Relaxed crystal structures

Sr2CoScPO3 (P4/nmm), relaxed in r2SCAN:
{"group": "P4/nmm", "origin": 2, "cell": {"a": 4, "c": 15.38}, "sites": [["Sr", "2c", 0.25, 0.25, 0.1771], ["Sr", "2c", 0.25, 0.25, 0.4117], ["Co", "2a", 0.75, 0.25, 0], ["Sc", "2c", 0.25, 0.25, 0.698], ["P", "2c", 0.25, 0.25, 0.9337], ["O", "2c", 0.25, 0.25, 0.5688], ["O", "4f", 0.75, 0.25, 0.279]]}

ScCoAl2 (Fm-3m), relaxed in r2SCAN:
{"group": "Fm-3m", "cell": {"a": 6.176}, "sites": [["Co", "4a", 0, 0, 0], ["Sc", "4b", 0.5, 0.5, 0.5], ["Al", "8c", 0.25, 0.25, 0.25]]}

ScCo2Ge2 (I4/mmm), relaxed in r2SCAN:
{"group": "I4/mmm", "cell": {"a": 3.824, "c": 9.967}, "sites": [["Sc", "2a", 0, 0, 0], ["Co", "4d", 0, 0.5, 0.25], ["Ge", "4e", 0, 0, 0.3766]]}

ScCo2Ge2 (I4/mmm), relaxed in PBEsol:
{"group": "I4/mmm", "cell": {"a": 3.796, "c": 9.937}, "sites": [["Sc", "2a", 0, 0, 0], ["Co", "4d", 0, 0.5, 0.25], ["Ge", "4e", 0, 0, 0.377]]}

YScCo4Si4 (P4/mmm), relaxed in r2SCAN:
{"group": "P4/mmm", "cell": {"a": 3.799, "c": 9.644}, "sites": [["Sc", "1a", 0, 0, 0], ["Y", "1d", 0.5, 0.5, 0.5], ["Co", "4i", 0, 0.5, 0.2451], ["Si", "2h", 0.5, 0.5, 0.1232], ["Si", "2g", 0, 0, 0.3683]]}

ScCoNiSi2 (I-4m2), relaxed in PBEsol:
{"group": "I-4m2", "cell": {"a": 3.728, "c": 9.612}, "sites": [["Sc", "2a", 0, 0, 0], ["Co", "2c", 0, 0.5, 0.25], ["Ni", "2d", 0, 0.5, 0.75], ["Si", "4e", 0, 0, 0.3791]]}

CaScCo4Si4 (P4/mmm), relaxed in r2SCAN:
{"group": "P4/mmm", "cell": {"a": 3.807, "c": 9.696}, "sites": [["Sc", "1a", 0, 0, 0], ["Ca", "1d", 0.5, 0.5, 0.5], ["Co", "4i", 0, 0.5, 0.2422], ["Si", "2h", 0.5, 0.5, 0.1232], ["Si", "2g", 0, 0, 0.365]]}

ScCoP (Pnma), no spin, relaxed in r2SCAN:
{"group": "Pnma", "cell": {"a": 6.249, "b": 3.735, "c": 6.939}, "sites": [["Sc", "4c", 0.0159, 0.25, 0.6861], ["Co", "4c", 0.1456, 0.25, 0.061], ["P", "4c", 0.7802, 0.25, 0.1131]]}

YScCo4Ge2Si2 (P4/mmm), relaxed in r2SCAN:
{"group": "P4/mmm", "cell": {"a": 3.83, "c": 9.856}, "sites": [["Sc", "1a", 0, 0, 0], ["Y", "1d", 0.5, 0.5, 0.5], ["Co", "4i", 0, 0.5, 0.237], ["Si", "2h", 0.5, 0.5, 0.1208], ["Ge", "2g", 0, 0, 0.3671]]}

ScCo3B2 (P6/mmm), relaxed in PBEsol:
{"group": "P6/mmm", "cell": {"a": 4.827, "c": 2.95}, "sites": [["Sc", "1a", 0, 0, 0], ["B", "2c", "1/3", "2/3", 0], ["Co", "3g", 0.5, 0, 0.5]]}
